Relaxed structures: P-3m1 MgO2H2(0001) on 6H SiC(0001)B

4 cells of MgO2H2(0001) on 4 of SiC(0001)B, with [1-210] along [11-20]; the film is strained by −1.5% and −1.5% in the plane and +0.9% along its normal. The learned potential PET-MAD placed the film on the substrate, for up to three pairs of terminations. DFT then relaxed up to 6 Å on each side of the interface, with the rest of the substrate held and the rest of the film rigid, and the same atoms of each slab alone.

The interface (36 C, 32 H, 16 Mg, 32 O and 36 Si atoms), relaxed in r2SCAN+rVV10:
152
Lattice="6.1485 0 0 -3.0743 5.3248 0 0 0 53.76" pbc="T T F"
Si 1.538 0.93 6.724
Si 0.037 3.525 6.724
Si 3.036 3.524 6.724
C 0.026 1.786 7.01
C 3.053 1.784 7.006
C -1.538 4.434 6.971
C 1.537 4.404 7.009
Si -0.006 1.771 8.892
Si 3.081 1.769 8.89
Si 1.538 4.443 8.89
Si -1.538 4.436 8.982
C 3.078 0 9.524
C 6.144 0.002 9.525
C 1.538 2.662 9.543
C 4.61 2.658 9.524
Si 0 0 11.429
Si 3.074 0 11.429
Si -1.537 2.662 11.429
Si 1.537 2.662 11.429
C 0 1.775 12.06
C 3.074 1.775 12.06
C -1.537 4.437 12.06
C 1.537 4.437 12.06
Si 0 1.775 13.945
Si 3.074 1.775 13.945
Si -1.537 4.437 13.945
Si 1.537 4.437 13.945
C 1.537 0.887 14.571
C 4.611 0.887 14.571
C 0 3.55 14.571
C 3.074 3.55 14.571
Si 1.537 0.887 16.457
Si 4.611 0.887 16.457
Si 0 3.55 16.457
Si 3.074 3.55 16.457
C 0 0 17.081
C 3.074 0 17.081
C -1.537 2.662 17.081
C 1.537 2.662 17.081
Si 0 0 18.972
Si 3.074 0 18.972
Si -1.537 2.662 18.972
Si 1.537 2.662 18.972
C 1.537 0.887 19.603
C 4.611 0.887 19.603
C 0 3.55 19.603
C 3.074 3.55 19.603
Si 1.537 0.887 21.488
Si 4.611 0.887 21.488
Si 0 3.55 21.488
Si 3.074 3.55 21.488
C 0 1.775 22.114
C 3.074 1.775 22.114
C -1.537 4.437 22.114
C 1.537 4.437 22.114
Si -0.002 1.762 24.015
Si 3.071 1.774 23.97
Si -1.55 4.443 24.015
Si 1.545 4.442 24.017
C 3.07 0.003 24.583
C 1.537 2.659 24.584
C 4.606 2.66 24.582
C 6.147 0.001 24.751
Si 3.072 0.092 26.445
Si 1.616 2.617 26.448
Si 4.525 2.615 26.444
Si 6.142 0 26.76
C 3.071 1.773 27.126
C -0.008 1.888 27.194
C -1.448 4.377 27.189
C 1.437 4.382 27.178
Si -0.009 3.55 28.062
H 1.829 1.101 29.139
H 4.404 1.154 29.125
H 3.167 3.407 29.122
H 1.066 4.347 29.628
O 0.275 3.768 29.788
O 1.64 1.012 30.089
O 4.603 0.994 30.068
O 3.142 3.604 30.074
Mg 0.068 0.112 30.942
Mg 1.647 2.716 31.145
Mg 3.094 0.185 31.19
Mg -1.549 2.725 31.157
O 0.046 1.894 32.091
O -1.48 4.521 32.115
O 1.579 4.539 32.095
O 3.123 1.887 32.288
H 0.023 1.906 33.052
H -1.458 4.491 33.076
H 1.637 4.56 33.054
H 3.085 1.894 33.248
H 1.543 0.963 33.753
H 4.64 1.002 33.751
H 0.104 3.671 33.753
H 3.137 3.668 33.752
O 1.587 0.994 34.711
O 4.661 0.994 34.711
O 0.05 3.656 34.711
O 3.124 3.656 34.711
Mg 0.05 0.107 35.761
Mg 3.124 0.107 35.761
Mg -1.487 2.769 35.761
Mg 1.587 2.769 35.761
O 0.05 1.881 36.811
O 3.124 1.881 36.811
O -1.487 4.544 36.811
O 1.587 4.544 36.811
H 0.05 1.882 37.775
H 3.124 1.882 37.775
H -1.487 4.544 37.775
H 1.587 4.544 37.775
H 1.587 0.994 38.359
H 4.661 0.994 38.359
H 0.05 3.657 38.359
H 3.124 3.657 38.359
O 1.587 0.994 39.324
O 4.661 0.994 39.324
O 0.05 3.656 39.324
O 3.124 3.656 39.324
Mg 0.05 0.107 40.374
Mg 3.124 0.107 40.374
Mg -1.487 2.769 40.374
Mg 1.587 2.769 40.374
O 0.05 1.881 41.424
O 3.124 1.881 41.424
O -1.487 4.544 41.424
O 1.587 4.544 41.424
H 0.05 1.882 42.388
H 3.124 1.882 42.388
H -1.487 4.544 42.388
H 1.587 4.544 42.388
H 1.587 0.991 43.015
H 4.661 0.991 43.015
H 0.05 3.653 43.015
H 3.124 3.653 43.015
O 1.592 0.994 43.973
O 4.667 0.994 43.973
O 0.055 3.657 43.973
O 3.13 3.657 43.973
Mg 0.054 0.106 45.03
Mg 3.128 0.106 45.03
Mg -1.483 2.768 45.03
Mg 1.591 2.768 45.03
O 0.055 1.881 46.065
O 3.129 1.881 46.065
O -1.483 4.543 46.065
O 1.592 4.543 46.065
H 0.059 1.885 47.019
H 3.133 1.885 47.019
H -1.478 4.547 47.019
H 1.596 4.547 47.019

The strained slab of P-3m1 MgO2H2(0001) alone (32 H, 16 Mg and 32 O atoms), relaxed in r2SCAN+rVV10:
80
Lattice="6.1485 0 0 -3.0743 5.3248 0 0 0 32" pbc="T T F"
H 1.58 0.982 7.043
H 4.654 0.982 7.043
H 0.043 3.644 7.043
H 3.117 3.644 7.043
O 1.578 0.984 7.998
O 4.652 0.984 7.998
O 0.041 3.646 7.998
O 3.115 3.646 7.998
Mg 0.041 0.096 9.04
Mg 3.115 0.096 9.04
Mg -1.496 2.759 9.04
Mg 1.578 2.759 9.04
O 0.041 1.871 10.094
O 3.115 1.871 10.094
O -1.496 4.533 10.094
O 1.578 4.533 10.094
H 0.039 1.872 11.054
H 3.113 1.872 11.054
H -1.498 4.535 11.054
H 1.576 4.535 11.054
H 1.575 0.986 11.682
H 4.649 0.986 11.682
H 0.038 3.649 11.682
H 3.112 3.649 11.682
O 1.575 0.986 12.642
O 4.65 0.986 12.642
O 0.038 3.649 12.642
O 3.113 3.649 12.642
Mg 0.038 0.099 13.692
Mg 3.113 0.099 13.692
Mg -1.499 2.761 13.692
Mg 1.575 2.761 13.692
O 0.038 1.874 14.742
O 3.113 1.874 14.742
O -1.499 4.536 14.742
O 1.576 4.536 14.742
H 0.039 1.875 15.706
H 3.113 1.875 15.706
H -1.499 4.537 15.706
H 1.576 4.537 15.706
H 1.576 0.987 16.291
H 4.65 0.987 16.291
H 0.038 3.649 16.291
H 3.113 3.649 16.291
O 1.575 0.986 17.255
O 4.65 0.986 17.255
O 0.038 3.649 17.255
O 3.113 3.649 17.255
Mg 0.038 0.099 18.305
Mg 3.113 0.099 18.305
Mg -1.499 2.761 18.305
Mg 1.575 2.761 18.305
O 0.038 1.874 19.355
O 3.113 1.874 19.355
O -1.499 4.536 19.355
O 1.576 4.536 19.355
H 0.039 1.875 20.319
H 3.113 1.875 20.319
H -1.499 4.537 20.319
H 1.576 4.537 20.319
H 1.575 0.983 20.946
H 4.65 0.983 20.946
H 0.038 3.646 20.946
H 3.112 3.646 20.946
O 1.581 0.987 21.905
O 4.655 0.987 21.905
O 0.044 3.649 21.905
O 3.118 3.649 21.905
Mg 0.043 0.099 22.961
Mg 3.117 0.099 22.961
Mg -1.494 2.761 22.961
Mg 1.58 2.761 22.961
O 0.043 1.873 23.996
O 3.117 1.873 23.996
O -1.494 4.536 23.996
O 1.58 4.536 23.996
H 0.048 1.878 24.951
H 3.122 1.878 24.951
H -1.49 4.54 24.951
H 1.585 4.54 24.951

The interface (36 C, 32 H, 16 Mg, 32 O and 36 Si atoms), relaxed in r2SCAN+rVV10:
152
Lattice="6.1485 0 0 -3.0743 5.3248 0 0 0 53.76" pbc="T T F"
Si 0.003 1.832 6.718
Si -1.491 4.412 6.718
Si 1.49 4.412 6.719
C -0.001 0.001 6.941
C -1.518 2.674 6.972
C 1.524 2.672 6.97
C -0.001 5.307 6.97
Si 3.074 0.032 8.833
Si 1.565 2.648 8.832
Si 4.585 2.648 8.833
Si 0 0.001 8.944
C 0 1.78 9.479
C 3.074 1.776 9.498
C -1.533 4.436 9.479
C 1.532 4.436 9.479
Si 0 1.775 11.379
Si 3.074 1.775 11.379
Si -1.537 4.437 11.379
Si 1.537 4.437 11.379
C 1.537 0.887 12.005
C 4.611 0.887 12.005
C 0 3.55 12.005
C 3.074 3.55 12.005
Si 1.537 0.887 13.891
Si 4.611 0.887 13.891
Si 0 3.55 13.891
Si 3.074 3.55 13.891
C 0 0 14.515
C 3.074 0 14.515
C -1.537 2.662 14.515
C 1.537 2.662 14.515
Si 0 0 16.406
Si 3.074 0 16.406
Si -1.537 2.662 16.406
Si 1.537 2.662 16.406
C 1.537 0.887 17.037
C 4.611 0.887 17.037
C 0 3.55 17.037
C 3.074 3.55 17.037
Si 1.537 0.887 18.922
Si 4.611 0.887 18.922
Si 0 3.55 18.922
Si 3.074 3.55 18.922
C 0 1.775 19.548
C 3.074 1.775 19.548
C -1.537 4.437 19.548
C 1.537 4.437 19.548
Si 0 1.775 21.434
Si 3.074 1.775 21.434
Si -1.537 4.437 21.434
Si 1.537 4.437 21.434
C 0 0 22.058
C 3.074 0 22.058
C -1.537 2.662 22.058
C 1.537 2.662 22.058
Si 1.539 2.662 23.935
Si -1.538 2.675 23.96
Si -3.066 5.321 23.954
Si -0.012 5.32 23.96
C 0.004 1.776 24.539
C 3.072 1.777 24.55
C 1.539 4.434 24.539
C -1.544 4.442 24.702
Si -0.084 1.734 26.396
Si 3.157 1.728 26.414
Si 1.532 4.533 26.396
Si -1.542 4.442 26.699
C 4.62 0.884 27.054
C 0.083 3.504 27.113
C 1.54 1.005 27.155
C 2.976 3.491 27.153
Si 1.513 2.679 28.014
H 5.321 0.482 29.079
H 2.318 0.286 29.159
H 3.991 3.177 29.16
H 0.276 3.412 29.441
O 1.088 2.929 29.717
O 5.491 0.384 30.046
O 2.427 0.289 30.123
O 4.04 3.084 30.125
Mg 3.963 1.266 31.026
Mg 0.858 1.229 31.062
Mg 2.444 3.973 31.062
Mg -0.801 4.015 31.335
O -0.637 2.185 32.143
O 2.387 2.176 32.081
O 0.867 4.79 32.141
O -2.292 4.878 32.271
H 2.44 2.143 33.039
H -0.521 2.173 33.097
H 0.936 4.703 33.097
H -2.412 4.944 33.223
H 2.395 0.348 33.769
H 5.332 0.48 33.781
H 0.959 3.006 33.775
H 3.974 3.079 33.769
O 2.396 0.396 34.727
O 5.47 0.396 34.727
O 0.859 3.059 34.727
O 3.933 3.059 34.727
Mg 0.859 1.284 35.778
Mg 3.933 1.284 35.778
Mg -0.678 3.946 35.778
Mg 2.396 3.946 35.778
O -0.678 2.171 36.828
O 2.396 2.171 36.828
O -2.215 4.833 36.828
O 0.859 4.833 36.828
H -0.678 2.171 37.792
H 2.396 2.171 37.792
H -2.215 4.833 37.792
H 0.859 4.833 37.792
H 2.396 0.396 38.376
H 5.471 0.396 38.376
H 0.859 3.059 38.376
H 3.934 3.059 38.376
O 2.396 0.396 39.34
O 5.47 0.396 39.34
O 0.859 3.059 39.34
O 3.933 3.059 39.34
Mg 0.859 1.284 40.39
Mg 3.933 1.284 40.39
Mg -0.678 3.946 40.39
Mg 2.396 3.946 40.39
O -0.678 2.171 41.44
O 2.396 2.171 41.44
O -2.215 4.833 41.44
O 0.859 4.833 41.44
H -0.678 2.171 42.405
H 2.396 2.171 42.405
H -2.215 4.833 42.405
H 0.859 4.833 42.405
H 2.393 0.395 43.031
H 5.467 0.395 43.031
H 0.856 3.057 43.031
H 3.93 3.057 43.031
O 2.399 0.392 43.99
O 5.473 0.392 43.99
O 0.862 3.054 43.99
O 3.936 3.054 43.99
Mg 0.861 1.28 45.047
Mg 3.935 1.28 45.047
Mg -0.676 3.942 45.047
Mg 2.398 3.942 45.047
O -0.676 2.167 46.082
O 2.398 2.167 46.082
O -2.213 4.829 46.082
O 0.861 4.829 46.082
H -0.671 2.165 47.036
H 2.404 2.165 47.036
H -2.208 4.827 47.036
H 0.867 4.827 47.036

The interface (36 C, 32 H, 16 Mg, 32 O and 36 Si atoms), relaxed in r2SCAN+rVV10:
152
Lattice="6.1485 0 0 -3.0743 5.3248 0 0 0 56" pbc="T T F"
C -1.537 4.437 7.272
Si 4.612 0.888 7.911
Si 1.535 0.819 8.16
Si -0.059 3.586 8.164
Si 3.133 3.585 8.162
C -0.014 1.767 8.621
C 3.088 1.767 8.617
C 1.537 4.454 8.62
C -1.537 4.438 8.978
Si -0.007 1.772 10.593
Si 3.079 1.77 10.591
Si 1.537 4.445 10.591
Si -1.538 4.436 10.76
C 3.091 0.009 11.243
C 6.13 0.011 11.244
C 4.609 2.641 11.245
C 1.536 2.662 11.194
Si 0 0 13.137
Si 3.074 0 13.137
Si -1.537 2.662 13.137
Si 1.537 2.662 13.137
C 0 1.775 13.768
C 3.074 1.775 13.768
C -1.537 4.437 13.768
C 1.537 4.437 13.768
Si 0 1.775 15.653
Si 3.074 1.775 15.653
Si -1.537 4.437 15.653
Si 1.537 4.437 15.653
C 1.537 0.887 16.279
C 4.611 0.887 16.279
C 0 3.55 16.279
C 3.074 3.55 16.279
Si 1.537 0.887 18.165
Si 4.611 0.887 18.165
Si 0 3.55 18.165
Si 3.074 3.55 18.165
C 0 0 18.789
C 3.074 0 18.789
C -1.537 2.662 18.789
C 1.537 2.662 18.789
Si 0 0 20.68
Si 3.074 0 20.68
Si -1.537 2.662 20.68
Si 1.537 2.662 20.68
C 1.537 0.887 21.311
C 4.611 0.887 21.311
C 0 3.55 21.311
C 3.074 3.55 21.311
Si 1.537 0.887 23.196
Si 4.611 0.887 23.196
Si 0 3.55 23.196
Si 3.074 3.55 23.196
C 0.004 1.773 23.81
C 3.069 1.772 23.81
C -1.537 4.443 23.81
C 1.536 4.438 23.817
Si -0.02 1.787 25.708
Si 3.087 1.786 25.709
Si -1.541 4.421 25.709
Si 1.534 4.439 25.713
C 1.533 2.679 26.32
C 4.607 2.665 26.277
C 0.009 5.32 26.321
C 3.058 5.321 26.32
Si 0.2 0.123 28.211
Si 2.861 0.123 28.211
Si 1.531 2.428 28.212
Si 4.604 2.666 28.2
C -0.044 1.801 28.765
C 3.105 1.8 28.766
C -1.544 4.398 28.765
H -0.254 1.947 30.874
H 2.848 1.948 30.877
H -1.779 4.584 30.878
H 1.196 4.673 30.865
O -0.312 1.986 31.837
O 2.767 1.981 31.838
O -1.843 4.647 31.838
O 1.224 4.65 31.821
Mg 5.845 0.21 32.845
Mg 1.23 2.866 32.843
Mg 2.764 0.21 32.862
Mg 4.306 2.87 32.857
O 1.231 1.095 33.93
O 4.309 1.091 33.929
O -0.3 3.756 33.928
O 2.763 3.76 33.918
H 1.224 1.096 34.89
H 4.312 1.091 34.889
H -0.294 3.755 34.888
H 2.751 3.764 34.878
H -0.311 1.987 35.501
H 2.766 1.984 35.501
H -1.845 4.641 35.501
H 1.224 4.653 35.501
O -0.31 1.984 36.461
O 2.765 1.984 36.461
O -1.847 4.647 36.461
O 1.228 4.647 36.461
Mg 2.765 0.21 37.511
Mg 5.839 0.21 37.511
Mg 1.228 2.872 37.511
Mg 4.302 2.872 37.511
O 1.228 1.097 38.562
O 4.302 1.097 38.562
O -0.309 3.759 38.562
O 2.765 3.759 38.562
H 1.228 1.097 39.526
H 4.302 1.097 39.526
H -0.309 3.759 39.526
H 2.765 3.759 39.526
H -0.309 1.984 40.11
H 2.765 1.984 40.11
H -1.846 4.647 40.11
H 1.228 4.647 40.11
O -0.31 1.984 41.074
O 2.765 1.984 41.074
O -1.847 4.647 41.074
O 1.228 4.647 41.074
Mg 2.765 0.21 42.124
Mg 5.839 0.21 42.124
Mg 1.228 2.872 42.124
Mg 4.302 2.872 42.124
O 1.228 1.097 43.174
O 4.302 1.097 43.174
O -0.309 3.759 43.174
O 2.765 3.759 43.174
H 1.228 1.097 44.138
H 4.302 1.097 44.138
H -0.309 3.759 44.138
H 2.765 3.759 44.138
H -0.312 1.983 44.765
H 2.762 1.983 44.765
H -1.849 4.645 44.765
H 1.225 4.645 44.765
O -0.306 1.98 45.724
O 2.768 1.98 45.724
O -1.843 4.642 45.724
O 1.231 4.642 45.724
Mg 2.767 0.206 46.78
Mg 5.841 0.206 46.78
Mg 1.229 2.868 46.78
Mg 4.304 2.868 46.78
O 1.23 1.093 47.816
O 4.304 1.093 47.816
O -0.307 3.755 47.816
O 2.767 3.755 47.816
H 1.235 1.091 48.77
H 4.31 1.091 48.77
H -0.302 3.753 48.77
H 2.773 3.753 48.77
